Relaxed point defects in Y3Si6N11 (P4bm)

Each is one defect in a periodic cell, named by the atoms that it adds and removes. Nearby atoms may have rearranged, and its site needn't be the most stable one. Unless it was free, the lattice is the bulk crystal's, which may come from another functional.

One interstitial Li atom (LiN44Si24Y12, charge -1), relaxed in r2SCAN:
81
Lattice="0 0 9.7006 9.8995 0 0 0 9.8995 0" pbc="T T T"
Y 3.053 1.815 0.01
Y 8.08 3.138 0.046
Y 1.743 6.777 0.047
Y 6.769 8.102 0.017
Y 9.861 0.005 0.083
Si 6.086 1.198 0.321
Si 1.146 3.786 0.317
Si 8.677 6.123 0.317
Si 3.733 8.717 0.318
N 9.865 4.958 0.474
N 4.901 0.015 0.649
N 7.65 0.807 0.93
N 0.748 2.231 0.946
N 5.707 2.77 0.944
N 4.115 7.146 0.944
N 9.067 7.68 0.946
N 2.166 9.099 0.925
N 2.71 4.176 0.956
N 7.116 5.731 0.957
Si 7.913 0.789 2.64
Si 1.895 9.125 2.634
Si 0.748 1.978 2.659
Si 5.732 2.92 2.667
Si 2.852 4.145 2.681
Si 6.97 5.765 2.681
Si 4.088 6.994 2.666
Si 9.077 7.929 2.659
Li 4.856 0.034 2.87
N 1.9 0.817 3.286
N 9.054 1.916 3.317
N 4.152 3.162 3.266
N 6.718 4.186 3.287
N 3.105 5.724 3.283
N 5.668 6.746 3.262
N 0.77 7.983 3.316
N 7.937 9.097 3.286
N 6.412 1.483 3.394
N 3.407 8.43 3.392
N 1.486 3.408 3.456
N 8.332 6.505 3.458
Y 9.861 0.003 4.737
Y 4.91 4.963 4.808
Y 6.727 8.074 4.95
Y 3.096 1.838 4.965
Y 8.077 3.18 4.958
Y 1.749 6.728 4.961
N 4.897 0.02 5.113
Si 6.105 1.193 5.106
Si 1.131 3.773 5.118
Si 8.682 6.143 5.121
Si 3.71 8.725 5.103
N 9.852 4.955 5.275
N 7.619 0.767 5.804
N 0.728 2.239 5.806
N 5.664 2.718 5.797
N 2.671 4.219 5.8
N 7.141 5.708 5.805
N 4.174 7.206 5.798
N 9.093 7.677 5.809
N 2.192 9.132 5.802
Si 7.791 0.781 7.523
Si 0.726 2.072 7.52
Si 5.683 2.876 7.518
Si 2.831 4.194 7.517
Si 6.988 5.726 7.522
Si 4.141 7.042 7.519
Si 9.095 7.842 7.523
Si 2.027 9.129 7.521
N 1.761 0.811 8.089
N 9.036 1.837 8.088
N 4.11 3.18 8.099
N 6.706 4.145 8.105
N 3.117 5.771 8.105
N 5.709 6.735 8.11
N 0.783 8.078 8.095
N 8.062 9.103 8.096
N 6.358 1.461 8.31
N 1.457 3.464 8.319
N 8.364 6.451 8.322
N 3.462 8.456 8.307
Y 4.912 4.961 9.66

One interstitial Li atom (LiN44Si24Y12, atomic moments summing to 0.6 μB), loosely relaxed in r2SCAN:
81
Lattice="0 0 9.7006 9.8995 0 0 0 9.8995 0" pbc="T T T"
Y 3.103 1.861 0.017
Y 6.733 8.065 0.018
Y 8.055 3.177 0.055
Y 4.918 4.964 0.073
Y 1.783 6.749 0.053
Si 6.11 1.184 0.326
Si 1.133 3.779 0.325
Si 8.703 6.148 0.326
Si 3.727 8.742 0.326
N 9.87 4.966 0.486
N 4.917 0.014 0.663
N 5.721 2.745 0.947
N 4.117 7.181 0.947
N 7.678 0.799 0.956
N 0.74 2.217 0.967
N 2.687 4.171 0.962
N 7.151 5.751 0.962
N 9.092 7.71 0.968
N 2.158 9.125 0.955
Si 7.829 0.82 2.675
Si 0.767 2.074 2.688
Si 5.706 2.968 2.656
Si 2.896 4.176 2.674
Si 6.939 5.75 2.675
Si 4.129 6.957 2.655
Si 9.068 7.852 2.69
Si 2.007 9.105 2.674
Li 4.918 0.012 2.85
N 1.766 0.785 3.276
N 9.088 1.819 3.293
N 4.125 3.112 3.295
N 6.76 4.169 3.318
N 3.072 5.757 3.316
N 5.71 6.814 3.295
N 0.748 8.107 3.293
N 8.069 9.14 3.277
N 6.386 1.497 3.412
N 3.449 8.427 3.412
N 1.5 3.444 3.477
N 8.335 6.482 3.477
Y 9.868 0.012 4.828
Y 4.917 4.964 4.812
Y 3.088 1.842 4.952
Y 8.085 3.178 4.955
Y 1.75 6.747 4.954
Y 6.749 8.085 4.954
Si 6.103 1.206 5.135
Si 1.15 3.788 5.149
Si 8.686 6.136 5.149
Si 3.734 8.72 5.135
N 4.919 0.013 5.151
N 9.867 4.961 5.302
N 7.635 0.777 5.807
N 0.726 2.241 5.813
N 5.688 2.733 5.814
N 2.693 4.196 5.819
N 7.144 5.729 5.82
N 4.149 7.192 5.814
N 9.113 7.682 5.813
N 2.202 9.151 5.807
Si 7.789 0.788 7.53
Si 0.735 2.089 7.532
Si 5.695 2.889 7.538
Si 2.847 4.196 7.539
Si 6.989 5.73 7.54
Si 4.141 7.036 7.538
Si 9.102 7.836 7.532
Si 2.048 9.137 7.53
N 1.746 0.81 8.111
N 9.055 1.811 8.114
N 4.116 3.17 8.103
N 6.736 4.144 8.107
N 3.1 5.782 8.107
N 5.72 6.757 8.104
N 0.781 8.116 8.115
N 8.09 9.115 8.109
N 6.371 1.459 8.318
N 1.461 3.465 8.33
N 8.376 6.46 8.331
N 3.466 8.465 8.318
Y 9.869 0.013 9.665

One interstitial Li atom (LiN88Si48Y24, charge +1), relaxed in r2SCAN:
161
Lattice="0 9.8995 -9.7006 9.8995 0 -9.7006 -9.8995 0 -9.7006" pbc="T T T"
N 0.794 8.092 -25.798
N -1.786 9.115 -25.811
Y 1.782 6.734 -24.152
Y -3.145 8.095 -24.2
Si -1.181 6.131 -23.92
Si 3.762 8.713 -23.93
N 0 4.95 -23.759
N -0.773 7.682 -23.272
N 2.222 9.123 -23.275
Si -2.883 5.733 -21.552
Si 4.163 7.017 -21.552
Si -0.782 7.832 -21.553
Si 2.066 9.113 -21.551
N 3.152 5.745 -20.968
N -4.159 6.737 -20.963
N 0.794 8.102 -20.967
N -1.787 9.109 -20.964
N 1.503 3.447 -20.756
N -1.503 6.453 -20.756
N -6.417 8.434 -20.759
N 3.454 8.404 -20.763
Y -3.121 8.073 -19.36
Y -1.809 3.143 -19.34
Y 1.808 6.758 -19.34
Y 6.757 8.092 -19.343
Si 1.176 3.774 -19.064
Si -1.176 6.126 -19.065
Si -6.134 8.716 -19.06
Si 3.773 8.723 -19.067
N 0 4.95 -18.904
N 0.785 2.212 -18.421
N 2.737 4.165 -18.421
N -2.738 5.735 -18.421
N -5.745 7.151 -18.426
N 4.167 7.162 -18.423
N -0.785 7.688 -18.421
N -7.698 9.108 -18.427
N 2.212 9.117 -18.423
Si -2.058 0.79 -16.704
Si 0.797 2.058 -16.701
Si -4.161 2.893 -16.704
Si 2.892 4.153 -16.702
Si -2.892 5.747 -16.702
Si 7.016 5.735 -16.698
Si -5.748 6.992 -16.71
Si 4.16 7.008 -16.704
Si -0.797 7.842 -16.702
Si 9.115 7.834 -16.698
Si -7.857 9.103 -16.71
Si 2.058 9.111 -16.704
N 1.814 0.783 -16.113
N -0.776 1.786 -16.11
N 4.167 3.138 -16.113
N -5.735 3.166 -16.11
N -3.163 4.174 -16.11
N 6.759 4.156 -16.097
N -6.76 5.745 -16.096
N 3.162 5.727 -16.11
N 5.734 6.735 -16.109
N -4.168 6.762 -16.113
N 0.776 8.113 -16.11
N -1.813 9.118 -16.113
N -6.412 8.438 -15.96
N -3.435 1.515 -15.909
N 1.516 3.434 -15.902
N -1.517 6.467 -15.902
N 8.395 6.455 -15.907
N 3.435 8.385 -15.909
Y -0.006 0.002 -14.552
Y -4.948 4.944 -14.552
Y 4.948 4.956 -14.552
Y 0.006 9.898 -14.552
Y -6.755 1.806 -14.499
Y -1.809 3.141 -14.497
Y 8.117 3.167 -14.452
Y 1.809 6.759 -14.497
Y 3.115 1.837 -14.443
Y -3.115 8.064 -14.445
N 4.948 0.002 -14.209
Si -3.772 1.179 -14.224
Si 6.137 1.188 -14.23
Si -8.719 3.77 -14.22
Si 1.173 3.777 -14.22
Si -1.174 6.124 -14.22
Si 3.772 8.722 -14.224
N -4.95 0.001 -14.082
N -0.001 4.95 -14.073
N -2.217 0.78 -13.569
N 0.775 2.22 -13.567
N -4.171 2.733 -13.569
N 5.726 2.728 -13.575
N -7.168 4.177 -13.571
N 2.73 4.175 -13.567
N -2.731 5.726 -13.567
N 7.167 5.724 -13.571
N -5.724 7.174 -13.574
N 4.171 7.167 -13.568
N -0.776 7.681 -13.567
N 2.217 9.121 -13.569
Si 7.832 0.787 -11.851
Si -9.118 2.068 -11.852
Si 5.736 2.884 -11.851
Si -7.018 4.168 -11.852
Si -2.072 0.782 -11.85
Si 0.776 2.069 -11.848
Si -4.168 2.878 -11.85
Si 2.881 4.174 -11.848
Si -2.881 5.727 -11.847
Si 4.168 7.022 -11.849
Si -0.777 7.831 -11.848
Si 2.071 9.118 -11.85
N -8.113 0.792 -11.263
N 1.788 0.791 -11.269
N -0.801 1.796 -11.259
N 9.105 1.798 -11.267
N -5.741 3.164 -11.263
N 4.159 3.162 -11.269
N -3.154 4.149 -11.259
N 6.747 4.156 -11.267
N 3.153 5.752 -11.259
N -4.16 6.738 -11.267
N 0.8 8.104 -11.259
N -1.789 9.11 -11.268
N -3.483 1.467 -11.058
N 6.445 1.496 -11.062
N 1.501 3.449 -11.054
N -1.501 6.451 -11.054
Y 0.004 0 -9.71
Y -6.778 1.828 -9.66
Y 4.95 4.947 -9.71
Y -4.951 4.954 -9.71
Y 3.142 1.809 -9.644
Y -1.798 3.153 -9.634
Y 1.797 6.748 -9.634
Si -3.766 1.184 -9.359
Si 6.127 1.178 -9.366
Si 1.178 3.772 -9.362
Si -1.179 6.129 -9.362
N 4.95 0 -9.208
N -0.001 4.95 -9.203
N -4.949 -0.001 -9.032
N -2.201 0.794 -8.726
N 7.688 0.784 -8.722
N 0.778 2.214 -8.716
N -4.157 2.749 -8.726
N 5.732 2.739 -8.722
N 2.736 4.173 -8.716
N -2.737 5.728 -8.716
N -0.778 7.687 -8.717
Si -2.043 0.797 -7.01
Si 0.785 2.066 -6.997
Si -4.153 2.908 -7.01
Si 2.884 4.166 -6.997
Li -4.955 0.001 -6.831
N 1.786 0.785 -6.409
N -0.794 1.808 -6.396
N -3.488 1.463 -6.259
N 1.504 3.446 -6.207
N -2.223 0.775 -3.874
N 0.773 2.218 -3.87
Y -0.004 0.001 -0.01

One interstitial Fe atom (FeN44Si24Y12, charge +2, atomic moments summing to 3.8 μB), loosely relaxed in r2SCAN:
81
Lattice="0 0 9.7006 9.8995 0 0 0 9.8995 0" pbc="T T T"
Y 3.101 1.858 0.031
Y 6.792 8.065 0.03
Y 8.119 3.184 0.105
Y 1.774 6.738 0.103
Si 6.141 1.206 0.352
Si 1.168 3.79 0.356
Si 8.725 6.131 0.356
Si 3.752 8.717 0.352
N 9.898 4.962 0.531
N 4.947 0.012 0.79
N 7.7 0.808 0.978
N 0.764 2.23 0.995
N 5.741 2.764 0.978
N 2.727 4.191 0.995
N 7.165 5.728 0.994
N 4.152 7.158 0.978
N 9.125 7.691 0.995
N 2.193 9.116 0.978
Si 7.886 0.814 2.69
Si 0.764 2.082 2.714
Si 5.748 2.951 2.69
Si 2.874 4.193 2.715
Si 7.018 5.728 2.714
Si 4.143 6.97 2.69
Si 9.127 7.838 2.714
Si 2.006 9.108 2.689
Fe 4.945 0.011 2.867
N 1.754 0.781 3.295
N 9.084 1.856 3.332
N 4.175 3.204 3.294
N 6.79 4.149 3.332
N 3.101 5.773 3.332
N 5.716 6.717 3.294
N 0.807 8.066 3.332
N 8.137 9.14 3.293
N 6.379 1.445 3.416
N 3.511 8.476 3.417
N 1.52 3.436 3.52
N 8.371 6.485 3.52
Y 9.895 0.011 4.871
Y 3.091 1.869 4.924
Y 4.945 4.96 4.872
Y 6.803 8.055 4.924
Y 8.139 3.203 5.039
Y 1.752 6.716 5.036
N 4.946 0.011 5.056
Si 6.143 1.208 5.188
Si 1.171 3.786 5.196
Si 8.721 6.135 5.195
Si 3.75 8.715 5.188
N 9.896 4.961 5.353
N 7.657 0.765 5.841
N 0.744 2.241 5.844
N 5.699 2.721 5.84
N 2.716 4.212 5.845
N 7.177 5.708 5.844
N 4.194 7.201 5.84
N 9.146 7.68 5.845
N 2.236 9.158 5.84
Si 7.811 0.778 7.568
Si 0.75 2.093 7.565
Si 5.713 2.875 7.568
Si 2.863 4.208 7.566
Si 7.028 5.713 7.565
Si 4.179 7.045 7.567
Si 9.142 7.828 7.565
Si 2.081 9.143 7.567
N 1.757 0.811 8.145
N 9.062 1.825 8.139
N 4.145 3.2 8.144
N 6.759 4.127 8.14
N 3.133 5.794 8.14
N 5.746 6.72 8.145
N 0.829 8.098 8.14
N 8.134 9.11 8.145
N 6.357 1.422 8.34
N 3.533 8.497 8.34
N 1.488 3.468 8.363
N 8.403 6.452 8.363
Y 9.894 0.011 9.689
Y 4.945 4.96 9.69

One interstitial Fe atom (FeN44Si24Y12, charge +4, atomic moments summing to 3.6 μB), loosely relaxed in r2SCAN:
81
Lattice="0 0 9.7006 9.8995 0 0 0 9.8995 0" pbc="T T T"
Y 9.892 0.009 0.003
Y 3.088 1.872 0.022
Y 4.946 4.959 0.006
Y 6.806 8.049 0.02
Y 8.127 3.191 0.124
Y 1.76 6.725 0.122
Si 1.158 3.794 0.342
Si 8.727 6.124 0.342
Si 6.136 1.202 0.363
Si 3.751 8.716 0.362
N 9.896 4.962 0.529
N 4.94 0.012 0.919
N 7.704 0.797 0.953
N 0.74 2.235 0.978
N 5.733 2.77 0.953
N 2.717 4.208 0.98
N 7.169 5.704 0.98
N 4.159 7.149 0.952
N 9.14 7.683 0.982
N 2.18 9.113 0.952
Si 7.893 0.79 2.659
Si 0.733 2.097 2.7
Si 5.727 2.96 2.659
Si 2.853 4.222 2.702
Si 7.033 5.695 2.702
Si 4.161 6.957 2.658
Si 9.151 7.819 2.703
Si 1.992 9.124 2.658
Fe 4.942 0.01 2.939
N 1.729 0.79 3.269
N 9.046 1.864 3.329
N 4.163 3.23 3.27
N 6.806 4.107 3.33
N 3.079 5.811 3.328
N 5.723 6.685 3.274
N 0.839 8.052 3.33
N 8.155 9.126 3.273
N 6.319 1.385 3.351
N 3.567 8.531 3.35
N 1.506 3.446 3.503
N 8.381 6.469 3.505
N 4.947 0.006 4.894
Y 9.893 0.009 4.876
Y 3.066 1.898 4.892
Y 4.945 4.959 4.877
Y 6.826 8.027 4.895
Y 8.166 3.226 5.102
Y 1.721 6.69 5.101
Si 6.147 1.212 5.157
Si 1.165 3.787 5.179
Si 8.724 6.125 5.179
Si 3.741 8.705 5.156
N 9.897 4.959 5.369
N 7.624 0.73 5.826
N 0.724 2.245 5.826
N 5.654 2.685 5.826
N 2.707 4.224 5.828
N 7.182 5.686 5.826
N 4.229 7.23 5.824
N 9.157 7.669 5.828
N 2.266 9.193 5.824
Si 0.729 2.102 7.548
Si 2.849 4.223 7.55
Si 7.038 5.691 7.548
Si 9.157 7.814 7.549
Si 7.785 0.76 7.562
Si 5.693 2.848 7.561
Si 4.192 7.066 7.559
Si 2.103 9.156 7.559
N 1.731 0.815 8.13
N 9.027 1.838 8.104
N 4.136 3.225 8.133
N 6.773 4.089 8.101
N 3.113 5.826 8.101
N 5.75 6.692 8.129
N 0.86 8.078 8.1
N 8.156 9.101 8.131
N 6.305 1.37 8.334
N 1.48 3.471 8.348
N 8.406 6.444 8.348
N 3.58 8.543 8.334

One interstitial Fe atom (FeN44Si24Y12, atomic moments summing to 2 μB), loosely relaxed in r2SCAN:
81
Lattice="0 0 9.7006 9.8995 0 0 0 9.8995 0" pbc="T T T"
Y 3.133 1.822 0.038
Y 6.766 8.086 0.035
Y 8.092 3.156 0.069
Y 1.797 6.76 0.067
Si 6.123 1.188 0.325
Si 1.177 3.776 0.335
Si 8.721 6.13 0.325
Si 3.765 8.728 0.325
N 4.906 0.046 0.538
N 0.001 4.956 0.491
N 7.678 0.762 0.962
N 0.789 2.208 0.969
N 5.766 2.764 0.956
N 2.746 4.157 0.97
N 7.164 5.729 0.97
N 4.192 7.173 0.962
N 9.12 7.688 0.97
N 2.187 9.083 0.954
Si 7.852 0.765 2.677
Si 0.814 2.063 2.696
Si 5.752 2.901 2.678
Si 2.888 4.136 2.697
Si 7.027 5.728 2.692
Si 4.187 6.999 2.677
Si 9.123 7.824 2.692
Si 2.05 9.097 2.675
N 1.851 0.79 3.27
Fe 4.125 0.811 3.279
N 9.127 1.768 3.277
N 4.161 3.101 3.276
N 6.766 4.151 3.292
N 3.184 5.724 3.277
N 5.751 6.73 3.284
N 0.801 8.082 3.291
N 8.123 9.101 3.285
N 6.43 1.463 3.442
N 1.463 3.487 3.449
N 3.489 8.42 3.443
N 8.411 6.441 3.477
Y 0.019 0.007 4.83
Y 4.945 4.934 4.831
Y 8.143 3.138 4.935
Y 1.816 6.707 4.936
Y 6.769 8.083 4.9
Si 1.182 3.769 5.147
Si 6.138 1.172 5.159
Si 8.728 6.124 5.169
Si 3.78 8.717 5.159
Y 3.196 1.76 5.349
N 0 4.949 5.33
N 5.076 9.777 5.357
N 7.712 0.831 5.818
N 0.71 2.251 5.83
N 5.707 2.712 5.827
N 2.699 4.247 5.83
N 7.17 5.723 5.818
N 4.122 7.142 5.818
N 9.129 7.681 5.818
N 2.239 9.146 5.826
Si 7.835 0.797 7.538
Si 0.757 2.09 7.544
Si 5.735 2.884 7.542
Si 2.861 4.195 7.544
Si 7.015 5.735 7.534
Si 4.156 7.017 7.538
Si 9.117 7.837 7.534
Si 2.068 9.117 7.542
N 1.788 0.806 8.101
N 4.144 3.161 8.097
N 6.745 4.157 8.125
N 5.737 6.743 8.114
N 0.795 8.106 8.125
N 8.11 9.116 8.114
N 9.099 1.799 8.161
N 3.156 5.752 8.163
N 6.431 1.485 8.328
N 1.487 3.464 8.339
N 8.394 6.457 8.335
N 3.466 8.42 8.328
Y 9.894 0.002 9.684
Y 4.95 4.957 9.682

One interstitial Fe atom (FeN44Si24Y12, charge -2), loosely relaxed in r2SCAN:
81
Lattice="0 0 9.7006 9.8995 0 0 0 9.8995 0" pbc="T T T"
Y 6.755 8.095 0.042
Y 8.123 3.14 0.073
Y 1.812 6.727 0.068
Si 6.144 1.163 0.306
Si 1.151 3.797 0.263
Si 8.703 6.147 0.302
Si 3.786 8.704 0.307
Y 3.182 1.768 0.428
N 9.869 4.977 0.437
N 5.051 9.797 0.445
N 0.633 2.285 0.921
N 5.772 2.734 0.949
N 2.662 4.317 0.92
N 7.705 0.789 0.964
N 7.151 5.747 0.964
N 4.158 7.143 0.966
N 9.103 7.698 0.964
N 2.215 9.081 0.95
Si 7.87 0.8 2.68
Si 0.835 2.135 2.651
Si 5.746 2.872 2.672
Si 2.811 4.114 2.651
Si 7.021 5.725 2.683
Si 4.147 6.977 2.681
Si 9.123 7.827 2.683
Si 2.076 9.102 2.673
Fe 3.206 1.743 2.767
N 1.675 0.724 3.318
N 9.132 1.812 3.267
N 4.223 3.273 3.316
N 6.797 4.142 3.261
N 3.135 5.716 3.27
N 5.731 6.721 3.268
N 0.806 8.052 3.263
N 8.125 9.115 3.267
N 6.486 1.506 3.487
N 1.32 3.627 3.47
N 8.4 6.448 3.488
N 3.443 8.363 3.487
Y 0.023 0.013 4.801
Y 4.934 4.923 4.801
Y 8.131 3.125 4.863
Y 1.824 6.722 4.868
Y 6.762 8.084 4.877
Si 6.141 1.168 5.16
Si 1.156 3.795 5.185
Si 8.715 6.136 5.192
Si 3.783 8.708 5.159
Y 3.191 1.757 5.313
N 5.014 9.835 5.352
N 9.886 4.979 5.454
N 7.702 0.809 5.813
N 0.769 2.226 5.824
N 5.679 2.697 5.832
N 2.728 4.173 5.825
N 7.139 5.764 5.812
N 4.146 7.149 5.813
N 9.082 7.714 5.811
N 2.253 9.172 5.831
Si 7.838 0.807 7.53
Si 6.993 5.746 7.529
Si 4.144 7.012 7.53
Si 9.103 7.856 7.528
Si 0.778 2.079 7.551
Si 5.72 2.896 7.553
Si 2.872 4.169 7.551
Si 2.053 9.128 7.551
N 1.765 0.796 8.14
N 9.096 1.814 8.122
N 4.153 3.183 8.143
N 6.751 4.167 8.11
N 3.137 5.752 8.118
N 5.716 6.745 8.125
N 0.783 8.093 8.107
N 8.106 9.134 8.125
N 6.45 1.506 8.321
N 1.438 3.511 8.271
N 8.365 6.484 8.319
N 3.442 8.399 8.322
Y 0.013 0.026 9.679
Y 4.923 4.938 9.682

One interstitial Fe atom (FeN44Si24Y12, charge -1, atomic moments summing to 1.4 μB), loosely relaxed in r2SCAN:
81
Lattice="0 0 9.7006 9.8995 0 0 0 9.8995 0" pbc="T T T"
Y 4.968 4.948 0
Y 3.114 1.84 0.074
Y 8.122 3.14 0.087
Y 1.811 6.729 0.083
Y 6.767 8.086 0.057
Si 1.171 3.782 0.32
Si 8.72 6.132 0.337
Si 6.114 1.202 0.352
Si 3.753 8.74 0.352
N 9.895 4.96 0.49
N 4.841 0.113 0.661
N 7.659 0.724 0.98
N 0.731 2.236 0.96
N 5.864 2.81 0.954
N 2.717 4.219 0.961
N 7.163 5.744 0.987
N 4.231 7.194 0.979
N 9.105 7.689 0.987
N 2.142 8.988 0.951
Si 7.848 0.765 2.696
Fe 3.918 1.031 2.679
Si 0.809 2.052 2.676
Si 5.779 2.912 2.679
Si 2.9 4.142 2.677
Si 7.023 5.733 2.71
Si 4.188 7.003 2.695
Si 9.118 7.828 2.71
Si 2.04 9.073 2.676
N 1.801 0.757 3.266
N 9.124 1.778 3.281
N 4.193 3.148 3.264
N 6.791 4.158 3.314
N 3.174 5.727 3.281
N 5.752 6.737 3.307
N 0.795 8.059 3.312
N 8.115 9.1 3.306
N 6.451 1.483 3.473
N 1.508 3.443 3.471
N 8.41 6.442 3.485
N 3.467 8.399 3.472
Y 0.025 0.002 4.826
Y 4.949 4.924 4.827
Y 8.131 3.116 4.939
Y 1.836 6.72 4.938
Y 6.774 8.079 4.937
Y 3.189 1.766 5.088
Si 6.143 1.153 5.172
Si 1.188 3.765 5.159
Si 8.734 6.117 5.17
Si 3.801 8.71 5.171
N 0.008 4.944 5.323
N 5.074 9.779 5.395
N 7.714 0.808 5.834
N 0.724 2.238 5.83
N 5.705 2.695 5.833
N 2.713 4.232 5.83
N 7.178 5.724 5.829
N 4.146 7.14 5.833
N 9.126 7.673 5.828
N 2.258 9.148 5.832
Si 0.76 2.072 7.545
Si 2.879 4.192 7.546
Si 7.024 5.722 7.542
Si 9.13 7.826 7.542
Si 2.072 9.111 7.549
Si 7.833 0.786 7.555
Si 5.738 2.878 7.551
Si 4.168 7.019 7.554
N 1.738 0.772 8.13
N 4.176 3.209 8.127
N 6.78 4.14 8.12
N 5.748 6.732 8.127
N 0.814 8.064 8.117
N 8.121 9.104 8.126
N 9.088 1.803 8.154
N 3.156 5.761 8.156
N 6.41 1.455 8.341
N 1.489 3.461 8.326
N 8.394 6.457 8.349
N 3.494 8.439 8.342
Y 9.897 9.882 9.699

One interstitial Fe atom (FeN44Si24Y12, charge +1, atomic moments summing to 2.9 μB), loosely relaxed in r2SCAN:
81
Lattice="0 0 9.7006 9.8995 0 0 0 9.8995 0" pbc="T T T"
Y 9.895 0.011 0.001
Y 3.119 1.844 0.055
Y 8.104 3.172 0.092
Y 1.789 6.75 0.09
Y 6.771 8.077 0.056
Si 6.124 1.208 0.363
Si 1.169 3.787 0.352
Si 8.723 6.135 0.352
Si 3.767 8.714 0.363
N 9.897 4.962 0.524
N 4.945 0.011 0.717
N 7.693 0.817 0.985
N 0.77 2.228 0.995
N 5.75 2.779 0.981
N 2.729 4.184 0.994
N 7.163 5.736 0.994
N 4.144 7.144 0.981
N 9.12 7.694 0.994
N 2.199 9.108 0.985
Si 7.874 0.821 2.7
Si 0.763 2.078 2.713
Si 5.757 2.939 2.696
Si 2.878 4.188 2.712
Si 7.013 5.734 2.712
Si 4.135 6.982 2.696
Si 9.127 7.843 2.713
Si 2.017 9.101 2.7
Fe 4.946 0.013 2.87
N 1.73 0.77 3.296
N 9.089 1.861 3.327
N 4.184 3.212 3.292
N 6.79 4.159 3.325
N 3.101 5.762 3.324
N 5.707 6.71 3.292
N 0.802 8.061 3.326
N 8.161 9.151 3.296
N 6.416 1.482 3.448
N 3.476 8.44 3.447
N 1.526 3.429 3.516
N 8.365 6.492 3.516
Y 9.896 0.011 4.867
Y 3.117 1.833 4.875
Y 4.946 4.961 4.866
Y 6.777 8.088 4.878
Y 8.124 3.191 5.004
Y 1.768 6.731 5.002
N 4.948 0.01 5.127
Si 6.138 1.206 5.191
Si 1.174 3.781 5.193
Si 8.717 6.14 5.193
Si 3.756 8.716 5.19
N 9.897 4.962 5.332
N 7.663 0.776 5.847
N 0.755 2.236 5.845
N 5.709 2.732 5.845
N 2.722 4.197 5.842
N 7.171 5.721 5.842
N 4.184 7.19 5.844
N 9.135 7.686 5.845
N 2.23 9.145 5.846
Si 7.816 0.784 7.571
Si 0.764 2.085 7.564
Si 5.719 2.881 7.569
Si 2.869 4.193 7.562
Si 7.022 5.728 7.562
Si 4.173 7.039 7.568
Si 9.128 7.836 7.565
Si 2.076 9.137 7.57
N 9.08 1.816 8.145
N 6.752 4.144 8.141
N 3.139 5.776 8.141
N 0.812 8.105 8.145
N 1.768 0.806 8.156
N 4.149 3.191 8.151
N 5.742 6.73 8.152
N 8.123 9.115 8.156
N 6.384 1.45 8.348
N 3.506 8.469 8.348
N 1.489 3.466 8.36
N 8.402 6.455 8.36
Y 4.946 4.96 9.695

One interstitial Fe atom (FeN44Si24Y12, charge +3, atomic moments summing to 2.9 μB), loosely relaxed in r2SCAN:
81
Lattice="0 0 9.7006 9.8995 0 0 0 9.8995 0" pbc="T T T"
Y 3.082 1.875 0.033
Y 6.81 8.047 0.033
Y 8.124 3.189 0.115
Y 1.768 6.732 0.112
Si 6.141 1.206 0.378
Si 1.162 3.796 0.358
Si 8.731 6.126 0.358
Si 3.751 8.716 0.379
N 9.898 4.963 0.544
N 4.946 0.011 0.927
N 7.708 0.803 0.968
N 0.745 2.237 0.994
N 5.737 2.773 0.967
N 2.721 4.21 0.994
N 7.172 5.709 0.994
N 4.157 7.15 0.967
N 9.145 7.685 0.994
N 2.184 9.121 0.967
Si 7.9 0.793 2.672
Si 0.738 2.097 2.714
Si 5.728 2.966 2.672
Si 2.859 4.22 2.714
Si 7.032 5.702 2.714
Si 4.165 6.956 2.672
Si 9.153 7.825 2.714
Si 1.991 9.129 2.672
Fe 4.945 0.011 2.954
N 1.739 0.794 3.288
N 9.052 1.865 3.347
N 4.163 3.22 3.287
N 6.8 4.117 3.347
N 3.092 5.805 3.347
N 5.729 6.701 3.289
N 0.839 8.057 3.346
N 8.153 9.127 3.287
N 6.324 1.39 3.366
N 3.566 8.531 3.366
N 1.507 3.45 3.518
N 8.385 6.471 3.518
N 4.946 0.011 4.908
Y 9.896 0.011 4.865
Y 3.062 1.899 4.906
Y 4.946 4.961 4.866
Y 6.833 8.026 4.907
Y 8.163 3.227 5.109
Y 1.728 6.693 5.107
Si 6.151 1.216 5.171
Si 1.167 3.79 5.195
Si 8.725 6.131 5.195
Si 3.741 8.706 5.172
N 9.896 4.961 5.38
N 7.625 0.726 5.839
N 0.729 2.249 5.841
N 5.66 2.688 5.839
N 2.707 4.227 5.842
N 7.184 5.693 5.841
N 4.233 7.233 5.838
N 9.161 7.672 5.841
N 2.268 9.196 5.838
Si 7.792 0.76 7.576
Si 0.734 2.102 7.565
Si 5.694 2.856 7.576
Si 2.854 4.223 7.565
Si 7.037 5.697 7.565
Si 4.198 7.064 7.575
Si 9.158 7.819 7.565
Si 2.099 9.161 7.575
N 1.748 0.823 8.144
N 9.037 1.829 8.12
N 4.132 3.209 8.143
N 6.763 4.101 8.12
N 3.129 5.819 8.12
N 5.759 6.71 8.144
N 0.854 8.094 8.12
N 8.144 9.097 8.143
N 6.315 1.381 8.349
N 1.479 3.477 8.363
N 8.413 6.443 8.363
N 3.574 8.538 8.351
Y 9.894 0.011 9.681
Y 4.945 4.96 9.682
